Relaxed structures from a DFT study of a Si dangling bond (backed by two C and one N) near the interface of nitrided SiO2 on 4H-SiC(11-20)

They can include metastable forms and reference structures, such as a clean host or a free molecule. Learned potentials proposed many of the starting structures, and made any amorphous part.

A reaction's end (C68H4N12O60Si107, charge -1, net moment 1 μB), relaxed in r2SCAN:
251
Lattice="10.6618 0 0 0 10.0772 0 0.2082 1.0451 27.3764" pbc="T T T"
H 1.98 2.323 0.182
Si 0.253 3.054 0.381
C 3.026 1.958 0.486
Si 2.727 0.094 0.592
Si 9.883 5.448 0.703
Si 6.198 7.813 0.712
C 6.307 9.685 0.709
Si 8.019 0.399 0.752
Si 6.319 2.858 0.788
N 0.793 4.755 0.848
Si 4.594 5.258 0.773
Si 0.917 7.854 0.781
N 1.05 9.618 0.846
N 7.864 2.131 0.948
N 6.226 4.609 0.92
N 4.629 7.015 0.901
N 9.971 7.21 0.912
Si 0.1 0.279 2.155
Si 5.389 0.261 2.207
C 0.032 2.143 2.167
C 5.371 2.147 2.242
Si 3.599 2.718 2.165
Si 8.94 2.808 2.17
C 3.561 4.622 2.196
C 8.901 4.708 2.168
Si 1.783 5.264 2.17
Si 7.153 5.298 2.229
C 1.873 7.154 2.221
C 7.195 7.186 2.165
Si 3.649 7.727 2.214
Si 8.971 7.833 2.201
C 3.648 9.617 2.152
C 8.976 9.718 2.172
Si 2.726 0.212 3.703
Si 8.081 0.272 3.738
C 2.705 2.111 3.707
Si 0.921 2.754 3.689
C 0.929 4.648 3.747
Si 9.813 5.296 3.732
Si 0.96 7.801 3.749
Si 6.294 7.802 3.736
C 0.946 9.692 3.738
C 6.298 9.695 3.74
C 8.062 2.168 3.765
Si 6.28 2.769 3.764
C 6.267 4.662 3.776
Si 4.477 5.257 3.752
C 4.516 7.157 3.773
C 9.833 7.198 3.763
Si 5.398 0.243 5.271
Si 0.069 0.25 5.274
C 0.061 2.141 5.279
C 5.38 2.136 5.293
Si 3.599 2.747 5.258
Si 8.947 2.768 5.286
C 3.595 4.636 5.291
C 8.938 4.658 5.288
Si 1.82 5.271 5.273
Si 7.162 5.286 5.291
C 1.841 7.171 5.292
C 7.177 7.181 5.283
Si 3.619 7.793 5.287
Si 8.953 7.809 5.288
C 3.62 9.683 5.269
C 8.952 9.697 5.286
C 2.719 2.133 6.819
C 8.052 2.143 6.836
Si 0.942 2.759 6.81
Si 6.273 2.763 6.82
C 0.942 4.649 6.828
C 6.273 4.652 6.834
Si 4.494 5.275 6.818
Si 9.831 5.283 6.818
C 4.505 7.173 6.832
C 9.838 7.179 6.831
Si 0.953 7.8 6.818
Si 6.282 7.802 6.812
C 0.951 9.688 6.829
C 6.282 9.69 6.819
Si 2.726 10.317 6.809
Si 8.06 10.326 6.817
Si 5.392 10.323 8.347
C 5.384 2.139 8.36
C 10.718 2.137 8.364
Si 3.607 2.76 8.357
Si 8.94 2.761 8.367
C 3.608 4.649 8.364
C 8.941 4.651 8.367
Si 1.831 5.28 8.354
Si 7.166 5.284 8.359
C 1.842 7.176 8.358
C 7.174 7.178 8.353
Si 3.618 7.8 8.361
Si 8.95 7.801 8.356
C 3.614 9.69 8.363
C 8.949 9.69 8.365
Si 0.063 10.32 8.366
C 2.716 2.138 9.915
C 8.047 2.139 9.916
Si 0.936 2.756 9.9
Si 6.269 2.766 9.889
C 0.942 4.646 9.9
C 6.276 4.654 9.903
Si 4.501 5.283 9.893
Si 9.827 5.278 9.899
C 4.514 7.18 9.907
C 9.844 7.174 9.895
Si 0.96 7.797 9.889
Si 6.291 7.803 9.883
C 0.952 9.687 9.925
C 6.283 9.691 9.884
Si 2.728 10.319 9.905
Si 8.061 10.322 9.898
C 10.709 2.132 11.445
C 5.386 2.151 11.427
C 3.623 4.66 11.438
Si 1.837 5.27 11.426
Si 7.155 5.288 11.436
C 1.854 7.178 11.418
C 7.183 7.185 11.419
Si 3.635 7.802 11.446
Si 8.97 7.802 11.425
C 8.945 9.694 11.446
Si 5.404 10.326 11.411
Si 8.924 2.749 11.462
Si 3.597 2.767 11.453
C 8.928 4.644 11.452
C 3.616 9.699 11.458
Si 10.723 10.312 11.473
C 2.671 2.147 13.042
C 8.024 2.129 13.046
Si 0.895 2.724 13.01
Si 6.255 2.774 12.98
C 0.936 4.629 12.979
C 6.271 4.664 13.02
Si 4.486 5.292 12.996
Si 9.849 5.286 12.959
C 4.559 7.175 13.018
C 9.894 7.173 12.961
Si 1.002 7.791 12.972
Si 6.325 7.8 12.974
C 6.298 9.696 12.955
Si 2.711 10.339 13.004
Si 8.076 10.301 13.01
C 0.957 9.68 13.08
N 2.019 7.11 14.243
N 10.58 2.008 14.329
N 5.228 2.147 14.261
N 3.497 4.629 14.316
N 7.328 7.142 14.28
Si 1.887 5.374 14.41
Si 8.943 7.82 14.437
N 9.015 9.582 14.353
Si 5.353 10.46 14.37
Si 8.996 2.768 14.539
Si 3.646 2.877 14.469
Si 7.246 5.382 14.465
Si 3.595 7.824 14.479
C 3.656 9.69 14.484
C 9.003 4.671 14.551
Si 10.605 10.332 14.562
H 3.146 10.046 15.39
O 6.355 10.122 15.582
O 0.925 5.158 15.732
H 8.42 2.275 15.81
O 6.468 4.932 15.813
O 9.649 7.114 15.752
Si 9.985 5.503 15.919
O 4.187 7.325 15.911
O 3.149 2.526 16.001
O 0.45 9.902 16.082
O 4.159 4.686 17.133
Si 5.743 5.052 17.232
Si 6.406 10.024 17.163
Si 3.339 3.324 17.417
O 9.554 5.062 17.417
Si 4.646 7.6 17.433
O 5.154 9.121 17.628
O 7.793 9.355 17.582
Si 0.542 9.981 17.714
O 6.416 1.42 17.775
O 5.846 6.567 17.771
O 0.398 1.453 18.122
O 1.907 3.583 18.09
O 6.41 4.003 18.258
O 1.967 9.444 18.261
O 4.225 2.506 18.512
O 3.433 7.344 18.469
O 10.092 9.155 18.573
Si 5.833 2.567 18.722
Si 0.952 2.663 19.022
Si 9.887 5.028 18.998
Si 8.537 9.291 19.009
O 0.448 6.047 19.331
Si 2.753 8.522 19.343
O 10.329 3.54 19.452
O 7.896 8.023 19.773
O 8.628 5.497 19.912
O 8.269 10.591 19.949
O 3.952 9.335 20.052
O 6.31 2.328 20.229
O 1.819 2.147 20.277
O 1.79 7.925 20.501
Si 0.666 6.801 20.757
Si 8.438 6.877 20.764
Si 7.215 1.209 20.977
O 9.902 7.424 21.225
Si 4.562 9.783 21.479
O 6.151 10.15 21.464
O 3.752 1.045 21.844
Si 2.354 1.839 21.761
O 1.04 5.739 21.921
O 7.455 6.656 22.011
O 8.075 1.974 22.118
O 1.181 0.979 22.481
O 4.279 8.573 22.51
O 2.658 3.179 22.615
O 9.721 4.114 22.662
O 7.029 4.236 22.893
Si 8.348 3.292 23.042
Si 0.21 5.162 23.2
Si 6.838 5.806 23.264
O 5.296 6.301 23.505
Si 4.895 7.861 23.826
O 10.186 6.358 24.009
O 6.306 8.577 24.077
Si 1.031 10.861 24.086
Si 2.371 3.399 24.202
O 1.273 4.567 24.248
O 10.138 10.779 24.44
O 1.885 9.578 24.523
O 8.569 2.817 24.576
O 7.672 6.009 24.635
O 1.706 2.061 24.815
O 8.836 8.31 24.907
O 3.704 3.714 25.041
O 7.541 10.566 24.981
Si 9.061 6.721 25.096
O 3.919 8.117 25.095
Si 8.884 1.363 25.205
Si 7.395 8.979 25.174
Si 2.81 9.105 25.766
Si 4.215 3.926 26.565
O 9.411 6.305 26.598
O 6.935 8.425 26.614
O 3.438 10.371 26.609
O 5.79 3.5 26.747
O 9.15 1.3 26.785
O 4.176 5.554 26.829
O 1.823 8.341 26.787
H 5.984 11.093 27.197

A reaction's end (C68H4N12O60Si107, charge -1, net moment 1 μB), relaxed in r2SCAN:
251
Lattice="10.6618 0 0 0 10.0772 0 0.2082 1.0451 27.3764" pbc="T T T"
Si 2.627 0.168 0.61
C 2.716 2.128 0.569
Si 0.94 2.878 0.65
Si 8.007 0.398 0.736
Si 9.943 5.384 0.69
Si 6.187 7.815 0.719
C 6.294 9.688 0.704
Si 6.259 2.85 0.794
Si 4.579 5.283 0.785
Si 0.927 7.838 0.776
N 7.846 2.148 0.914
N 0.867 4.642 0.853
N 6.204 4.603 0.899
N 4.613 7.036 0.903
N 10 7.134 0.895
N 0.996 9.601 0.85
C 0.033 2.125 2.14
C 8.925 4.666 2.125
C 7.197 7.168 2.15
C 3.611 9.658 2.127
Si 0.067 0.237 2.18
Si 5.367 0.261 2.208
Si 3.573 2.744 2.215
Si 8.905 2.776 2.188
C 3.574 4.639 2.223
Si 1.812 5.27 2.21
Si 7.156 5.283 2.204
C 1.867 7.15 2.217
Si 3.637 7.753 2.215
Si 8.971 7.797 2.183
C 8.954 9.697 2.156
C 5.339 2.145 2.253
Si 2.712 0.211 3.716
Si 8.065 0.246 3.741
C 2.685 2.115 3.737
Si 0.909 2.752 3.733
Si 9.815 5.281 3.732
C 9.826 7.182 3.746
Si 6.293 7.798 3.735
C 0.931 9.686 3.742
C 6.279 9.69 3.732
C 8.055 2.149 3.757
Si 6.265 2.766 3.774
C 0.928 4.643 3.751
C 6.279 4.659 3.761
Si 4.487 5.275 3.767
C 4.513 7.172 3.764
Si 0.956 7.795 3.758
Si 0.052 0.239 5.286
Si 5.387 0.241 5.28
C 0.042 2.133 5.286
C 5.374 2.135 5.297
Si 3.595 2.751 5.287
Si 8.932 2.762 5.297
C 3.6 4.641 5.293
C 8.933 4.65 5.277
Si 1.823 5.275 5.286
Si 7.16 5.284 5.293
C 1.838 7.169 5.285
C 7.172 7.176 5.271
Si 3.614 7.799 5.287
Si 8.945 7.803 5.287
C 3.609 9.686 5.264
C 8.94 9.689 5.276
C 2.71 2.134 6.829
C 8.042 2.136 6.838
Si 0.936 2.758 6.825
Si 6.264 2.763 6.831
C 0.941 4.645 6.825
C 6.272 4.65 6.829
Si 4.495 5.277 6.827
Si 9.829 5.283 6.817
C 4.503 7.174 6.823
C 9.837 7.174 6.816
Si 0.95 7.799 6.819
Si 6.281 7.803 6.813
C 0.945 9.687 6.829
C 6.275 9.688 6.814
Si 2.722 10.318 6.819
Si 8.051 10.315 6.82
C 1.841 7.174 8.348
C 7.173 7.175 8.343
Si 8.947 7.802 8.346
Si 5.385 10.32 8.347
C 5.376 2.138 8.365
C 10.71 2.135 8.367
Si 3.601 2.761 8.369
Si 8.936 2.76 8.374
C 3.606 4.649 8.365
C 8.941 4.648 8.359
Si 1.832 5.281 8.358
Si 7.167 5.285 8.357
Si 3.616 7.803 8.36
C 3.61 9.69 8.357
C 8.945 9.688 8.357
Si 10.72 10.319 8.373
C 2.71 2.136 9.92
C 8.041 2.137 9.916
Si 0.931 2.756 9.906
Si 6.266 2.764 9.894
C 0.942 4.645 9.898
C 6.277 4.653 9.898
Si 4.502 5.285 9.893
Si 9.828 5.276 9.895
C 4.516 7.179 9.898
C 9.844 7.172 9.881
Si 0.961 7.799 9.886
Si 6.29 7.804 9.877
C 0.951 9.686 9.923
C 6.283 9.691 9.881
Si 2.725 10.314 9.904
Si 8.06 10.321 9.898
C 5.383 2.15 11.429
C 10.705 2.13 11.448
C 8.929 4.643 11.445
C 3.626 4.659 11.435
Si 1.84 5.271 11.422
Si 7.157 5.289 11.431
C 1.856 7.177 11.41
C 7.185 7.185 11.409
Si 3.636 7.804 11.435
Si 8.973 7.804 11.415
C 8.947 9.693 11.439
Si 5.405 10.325 11.409
Si 8.922 2.749 11.46
Si 3.596 2.767 11.456
C 3.618 9.699 11.453
Si 10.723 10.308 11.469
C 2.669 2.146 13.043
C 8.022 2.127 13.045
Si 0.894 2.723 13.009
Si 6.254 2.774 12.979
C 0.937 4.628 12.975
C 6.272 4.663 13.017
Si 4.488 5.292 12.991
Si 9.85 5.286 12.95
C 4.562 7.175 13.01
C 9.896 7.172 12.952
Si 1.002 7.792 12.963
Si 6.328 7.801 12.965
C 6.301 9.695 12.952
Si 2.713 10.339 12.999
Si 8.077 10.299 13.002
C 0.961 9.68 13.08
N 2.021 7.109 14.236
N 10.581 2.008 14.331
N 5.229 2.146 14.265
N 3.499 4.629 14.315
N 7.33 7.141 14.273
N 9.018 9.582 14.349
Si 1.888 5.374 14.403
Si 8.945 7.82 14.425
Si 5.354 10.458 14.364
Si 8.995 2.766 14.535
Si 3.647 2.876 14.463
C 9.004 4.67 14.544
Si 7.248 5.383 14.456
Si 3.598 7.823 14.468
C 3.659 9.687 14.48
Si 10.607 10.331 14.558
H 3.147 10.042 15.384
O 6.351 10.123 15.586
O 0.926 5.159 15.73
O 9.649 7.114 15.744
H 8.418 2.277 15.808
O 6.472 4.937 15.81
Si 9.985 5.503 15.905
O 4.185 7.321 15.906
O 3.146 2.525 15.999
O 0.446 9.903 16.087
O 4.158 4.686 17.133
Si 5.742 5.052 17.224
Si 6.396 10.016 17.162
Si 3.336 3.324 17.41
O 9.546 5.062 17.406
Si 4.639 7.596 17.426
O 5.141 9.118 17.632
O 7.777 9.337 17.592
Si 0.533 9.978 17.714
O 6.414 1.406 17.791
O 5.839 6.565 17.775
O 0.39 1.448 18.136
O 1.904 3.583 18.088
O 6.408 4 18.251
O 1.956 9.443 18.274
O 4.219 2.507 18.511
O 3.426 7.339 18.465
O 10.083 9.151 18.578
Si 5.827 2.568 18.716
Si 0.946 2.667 19.016
Si 9.877 5.029 18.983
Si 8.528 9.286 19.012
O 0.438 6.051 19.315
Si 2.747 8.513 19.341
O 10.325 3.547 19.45
O 7.889 8.029 19.8
O 8.622 5.498 19.906
O 8.265 10.593 19.946
O 3.944 9.32 20.064
O 6.302 2.336 20.229
O 1.812 2.162 20.282
O 1.79 7.913 20.505
Si 0.662 6.792 20.742
Si 8.434 6.869 20.771
Si 7.205 1.21 20.963
O 9.902 7.409 21.231
Si 4.56 9.783 21.479
O 6.145 10.153 21.459
O 3.743 1.043 21.847
Si 2.347 1.836 21.756
O 1.035 5.714 21.899
O 7.464 6.629 22.031
O 8.058 1.967 22.119
O 1.171 0.971 22.473
O 4.303 8.584 22.532
O 2.643 3.169 22.632
O 9.687 4.116 22.644
O 7.005 4.223 22.933
Si 8.328 3.281 23.039
Si 0.181 5.16 23.166
Si 6.839 5.8 23.292
O 5.301 6.307 23.548
Si 4.936 7.884 23.843
O 10.172 6.371 23.969
O 6.389 8.532 24.053
Si 1.016 10.843 24.072
Si 2.314 3.394 24.203
O 1.208 4.555 24.247
O 10.125 10.722 24.431
O 1.907 9.589 24.52
O 8.582 2.791 24.568
O 7.688 5.985 24.666
O 1.634 2.064 24.818
O 8.879 8.263 25.045
O 7.553 10.527 25.001
O 3.602 3.739 25.094
Si 9.094 6.663 25.122
O 3.998 8.222 25.128
Si 8.887 1.335 25.197
Si 7.423 8.939 25.201
Si 2.842 9.172 25.776
Si 4.038 3.989 26.634
O 9.534 6.122 26.577
O 6.893 8.403 26.619
O 3.384 10.492 26.611
O 9.158 1.315 26.779
O 5.592 3.47 26.834
H 0.408 3.611 26.789
O 4.107 5.62 26.844
O 1.874 8.365 26.788
H 5.961 11.083 27.193

A reaction's end (C68H4N12O60Si107, charge -1, net moment 1 μB), relaxed in r2SCAN:
251
Lattice="10.6618 0 0 0 10.0772 0 0.2082 1.0451 27.3764" pbc="T T T"
C 2.819 2.129 0.525
Si 2.629 0.226 0.601
Si 8.016 0.403 0.749
Si 9.975 5.399 0.685
Si 6.206 7.822 0.719
C 6.303 9.694 0.713
Si 6.279 2.857 0.783
N 0.917 4.75 0.798
Si 4.609 5.289 0.77
Si 0.93 7.862 0.787
N 7.858 2.147 0.938
N 6.233 4.612 0.913
N 4.633 7.046 0.905
N 9.998 7.158 0.913
N 0.998 9.627 0.878
H 0.357 2.366 1.286
C 8.947 4.666 2.133
C 3.616 9.665 2.134
Si 0.055 0.21 2.216
Si 5.366 0.276 2.204
Si 3.567 2.741 2.154
Si 8.885 2.773 2.22
C 3.589 4.646 2.205
Si 1.824 5.276 2.175
Si 7.176 5.284 2.208
C 1.879 7.167 2.233
C 7.201 7.169 2.168
Si 3.646 7.765 2.206
Si 8.971 7.796 2.193
C 8.943 9.681 2.18
C 10.602 2.059 2.287
C 5.349 2.156 2.252
Si 2.715 0.222 3.707
Si 8.057 0.249 3.747
C 2.69 2.121 3.718
Si 0.916 2.751 3.73
C 0.94 4.644 3.74
Si 4.491 5.273 3.75
Si 9.829 5.28 3.725
Si 6.292 7.8 3.737
C 6.277 9.691 3.74
C 8.033 2.152 3.787
Si 6.255 2.768 3.771
C 6.284 4.663 3.77
C 4.514 7.175 3.77
C 9.832 7.18 3.763
Si 0.963 7.788 3.763
C 0.939 9.67 3.77
Si 0.058 0.242 5.292
Si 5.385 0.24 5.275
C 0.049 2.136 5.301
C 5.367 2.135 5.302
Si 3.588 2.75 5.266
Si 8.935 2.76 5.3
C 3.603 4.64 5.289
C 8.939 4.651 5.282
Si 1.826 5.268 5.277
Si 7.163 5.283 5.292
C 1.841 7.163 5.302
C 7.174 7.178 5.285
Si 3.616 7.796 5.289
Si 8.949 7.8 5.289
C 3.608 9.686 5.273
C 8.942 9.689 5.291
C 2.711 2.134 6.828
C 8.042 2.138 6.845
Si 0.935 2.757 6.826
Si 6.263 2.761 6.825
C 0.941 4.645 6.83
C 6.272 4.65 6.835
Si 4.493 5.276 6.82
Si 9.829 5.279 6.817
C 4.502 7.173 6.834
C 9.835 7.174 6.832
Si 0.95 7.795 6.825
Si 6.278 7.8 6.815
C 0.944 9.684 6.842
C 6.273 9.688 6.822
Si 2.718 10.317 6.816
Si 8.051 10.321 6.823
C 5.377 2.137 8.365
C 10.71 2.133 8.375
Si 3.6 2.759 8.363
Si 8.934 2.758 8.374
C 3.605 4.648 8.366
C 8.937 4.647 8.366
Si 1.829 5.277 8.358
Si 7.162 5.281 8.361
C 1.838 7.173 8.364
C 7.169 7.175 8.355
Si 3.613 7.799 8.364
Si 8.946 7.798 8.358
C 3.608 9.689 8.367
C 8.942 9.687 8.369
Si 5.385 10.321 8.351
Si 10.718 10.317 8.377
C 2.709 2.136 9.919
C 8.04 2.136 9.921
Si 0.93 2.754 9.909
Si 6.263 2.763 9.893
C 0.938 4.643 9.903
C 6.271 4.652 9.904
Si 4.497 5.281 9.895
Si 9.823 5.275 9.9
C 4.509 7.178 9.908
C 9.839 7.171 9.896
Si 0.955 7.795 9.894
Si 6.286 7.801 9.885
C 0.946 9.684 9.932
C 6.277 9.689 9.887
Si 2.722 10.317 9.91
Si 8.055 10.319 9.903
C 5.38 2.149 11.43
C 3.618 4.657 11.439
Si 1.832 5.268 11.43
Si 7.15 5.286 11.438
C 1.849 7.175 11.422
C 7.178 7.183 11.42
Si 3.63 7.8 11.446
Si 8.966 7.8 11.427
C 8.94 9.692 11.449
Si 5.398 10.324 11.414
C 10.703 2.13 11.451
Si 8.918 2.747 11.466
Si 3.591 2.765 11.457
C 8.923 4.641 11.451
C 3.61 9.697 11.461
Si 10.718 10.309 11.48
C 2.664 2.145 13.045
C 8.017 2.127 13.048
Si 0.889 2.723 13.015
Si 6.249 2.772 12.983
C 0.93 4.627 12.981
C 6.264 4.662 13.022
Si 4.479 5.29 12.997
Si 9.843 5.284 12.958
C 4.554 7.172 13.011
C 9.889 7.171 12.963
Si 0.996 7.79 12.976
Si 6.319 7.798 12.974
C 6.293 9.693 12.955
Si 2.706 10.337 13.008
Si 8.07 10.299 13.014
C 0.951 9.678 13.086
N 2.015 7.107 14.246
N 10.573 2.008 14.333
N 5.222 2.145 14.262
N 3.49 4.627 14.317
N 7.322 7.141 14.279
Si 1.879 5.372 14.414
Si 8.936 7.819 14.439
N 9.011 9.581 14.356
Si 5.348 10.458 14.371
Si 8.989 2.767 14.541
Si 3.64 2.874 14.471
C 8.995 4.67 14.544
Si 7.239 5.381 14.466
Si 3.594 7.82 14.472
C 3.653 9.686 14.486
Si 10.6 10.332 14.569
H 3.142 10.038 15.393
O 6.358 10.126 15.579
O 0.912 5.157 15.732
H 8.411 2.278 15.812
O 6.468 4.934 15.818
O 9.64 7.111 15.752
Si 9.97 5.498 15.913
O 4.212 7.307 15.885
O 3.142 2.518 16
O 0.446 9.908 16.09
O 4.155 4.677 17.126
Si 5.737 5.045 17.236
Si 6.402 10.019 17.159
Si 3.332 3.319 17.416
O 9.508 5.041 17.397
Si 4.636 7.591 17.414
O 5.147 9.111 17.607
O 7.791 9.355 17.578
Si 0.535 10.001 17.723
O 6.401 1.411 17.778
O 5.827 6.559 17.783
O 0.365 1.474 18.122
O 1.897 3.59 18.076
O 6.402 3.994 18.26
O 1.973 9.497 18.276
O 3.386 7.347 18.406
O 4.213 2.503 18.514
O 10.09 9.159 18.575
Si 5.821 2.559 18.726
Si 0.939 2.682 19.016
Si 9.856 5.048 18.976
Si 8.532 9.292 19.008
O 0.392 6.113 19.248
Si 2.753 8.522 19.319
O 10.331 3.578 19.451
O 7.866 8.032 19.77
O 8.606 5.509 19.906
O 8.272 10.598 19.941
O 4.001 9.241 20.045
O 6.299 2.317 20.232
O 1.811 2.159 20.262
O 1.771 7.942 20.466
Si 0.628 6.834 20.688
Si 8.413 6.888 20.764
Si 7.213 1.202 20.975
O 9.879 7.457 21.198
Si 4.583 9.74 21.466
O 6.165 10.128 21.456
Si 2.377 1.833 21.732
O 3.747 0.995 21.77
O 0.991 5.724 21.8
O 7.455 6.65 22.028
O 8.062 1.965 22.122
O 1.192 0.996 22.464
O 4.32 8.568 22.541
O 2.759 3.15 22.579
O 9.713 4.092 22.633
O 7.029 4.234 22.912
Si 8.344 3.282 23.041
Si 0.214 5.153 23.11
Si 6.849 5.804 23.295
O 5.315 6.31 23.566
Si 4.945 7.885 23.867
O 10.202 6.333 23.961
O 1.35 4.599 24.079
O 6.394 8.542 24.08
Si 1.065 10.893 24.071
Si 2.439 3.427 24.156
O 1.933 9.62 24.515
O 10.18 10.783 24.458
O 8.581 2.805 24.573
O 7.712 5.986 24.657
O 1.73 2.108 24.774
O 3.785 3.714 24.991
O 8.908 8.259 25.001
O 7.601 10.528 24.991
Si 9.124 6.659 25.105
O 4.001 8.234 25.143
Si 8.918 1.359 25.211
Si 7.462 8.943 25.199
Si 2.848 9.197 25.783
Si 4.092 3.995 26.575
O 9.535 6.16 26.581
O 6.957 8.417 26.635
O 3.387 10.505 26.626
O 9.165 1.318 26.797
O 5.676 3.506 26.795
O 4.2 5.639 26.805
O 1.866 8.401 26.791
Si 1.424 4.284 27.13
H 5.972 11.09 27.2
